Relaxed surfaces of ScMg2In3 (Cmmm)

Miller indices refer to the conventional cell with roughly a = 4.5 Å, b = 13.7 Å, c = 4.4 Å. A slab's termination, or an adsorbate's site, needn't be the most stable one. Unless it was free, the lattice is the bulk crystal's, which may come from another functional.

A (131) slab with Cl added as an adsorbate (1 Cl, 12 In, 8 Mg and 4 Sc atoms), relaxed in RPBE with the first 12 atoms held:
25
Lattice="6.359 0 0 1.4035 8.4482 0 0 0 22.7933" pbc="T T F"
In 3.492 0.297 6.036
Mg 0.238 0.189 6.132
In 1.813 3.12 6.081
In 6.477 5.82 6.068
Mg 3.34 5.925 6.103
Sc 4.988 3.041 6.358
In 5.067 1.209 8.829
Sc 1.887 1.269 8.796
In 3.415 4.099 8.797
In 1.789 6.911 8.822
Mg 4.955 6.889 8.806
Mg 6.608 4.124 8.868
Mg 3.604 2.358 11.412
In 5.041 5.16 11.44
In 0.394 2.328 11.497
Mg 1.913 5.088 11.453
Sc 6.691 7.939 11.498
In 3.482 8.033 11.556
In 3.856 0.651 14.028
In 6.628 6.009 14.014
Sc 3.466 6.18 14.103
Mg 5.225 3.348 14.213
Mg 0.608 0.637 14.27
In 2.094 3.348 14.261
Cl 2.761 7.449 16.124

A (131) slab with Cl added as an adsorbate (1 Cl, 12 In, 8 Mg and 4 Sc atoms), relaxed in RPBE with the first 12 atoms held:
25
Lattice="6.359 0 0 1.4035 8.4482 0 0 0 22.7933" pbc="T T F"
In 3.492 0.297 6.036
Mg 0.238 0.189 6.132
In 1.813 3.12 6.081
In 6.477 5.82 6.068
Mg 3.34 5.925 6.103
Sc 4.988 3.041 6.358
In 5.067 1.209 8.829
Sc 1.887 1.269 8.796
In 3.415 4.099 8.797
In 1.789 6.911 8.822
Mg 4.955 6.889 8.806
Mg 6.608 4.124 8.868
Mg 3.674 2.34 11.444
Mg 1.946 5.091 11.397
In 3.45 7.93 11.355
In 5.155 5.097 11.502
Sc 6.637 7.939 11.565
In 0.469 2.261 11.674
Sc 3.59 6.2 13.911
In 3.418 0.51 14.003
In 2.281 3.46 14.064
In 6.785 6.077 14.195
Mg 0.437 0.472 14.396
Mg 5.302 3.425 14.465
Cl 5.887 1.822 16.242

A (131) slab with OH added as an adsorbate (1 H, 12 In, 8 Mg, 1 O and 4 Sc atoms), relaxed in RPBE with the first 12 atoms held:
26
Lattice="6.359 0 0 1.4035 8.4482 0 0 0 22.7933" pbc="T T F"
In 3.492 0.297 6.036
Mg 0.238 0.189 6.132
In 1.813 3.12 6.081
In 6.477 5.82 6.068
Mg 3.34 5.925 6.103
Sc 4.988 3.041 6.358
In 5.067 1.209 8.829
Sc 1.887 1.269 8.796
In 3.415 4.099 8.797
In 1.789 6.911 8.822
Mg 4.955 6.889 8.806
Mg 6.608 4.124 8.868
Mg 3.593 2.362 11.419
In 5.03 5.153 11.437
In 0.389 2.315 11.518
Mg 1.89 5.071 11.459
Sc 6.696 7.932 11.48
In 3.492 8.031 11.536
In 3.948 0.686 14.007
In 6.582 6.043 14.012
Sc 3.419 6.214 14.078
Mg 0.649 0.618 14.297
In 2.1 3.35 14.306
Mg 5.232 3.384 14.254
O 2.791 7.555 15.51
H 3.342 7.833 16.259

A (131) slab (12 In, 8 Mg and 4 Sc atoms), relaxed in RPBE with the first 12 atoms held:
24
Lattice="6.359 0 0 1.4035 8.4482 0 0 0 22.7933" pbc="T T F"
In 3.492 0.297 6.036
Mg 0.238 0.189 6.132
In 1.813 3.12 6.081
In 6.477 5.82 6.068
Mg 3.34 5.925 6.103
Sc 4.988 3.041 6.358
In 5.067 1.209 8.829
Sc 1.887 1.269 8.796
In 3.415 4.099 8.797
In 1.789 6.911 8.822
Mg 4.955 6.889 8.806
Mg 6.608 4.124 8.868
Mg 1.916 5.07 11.428
In 0.384 2.282 11.482
Mg 3.577 2.313 11.496
In 5.104 5.099 11.489
Sc 6.638 7.928 11.514
In 3.462 7.987 11.462
Sc 3.544 6.153 13.93
Mg 0.532 0.567 14.167
Mg 5.194 3.274 14.197
In 2.055 3.373 14.241
In 6.728 6.061 14.182
In 3.628 0.455 14.256
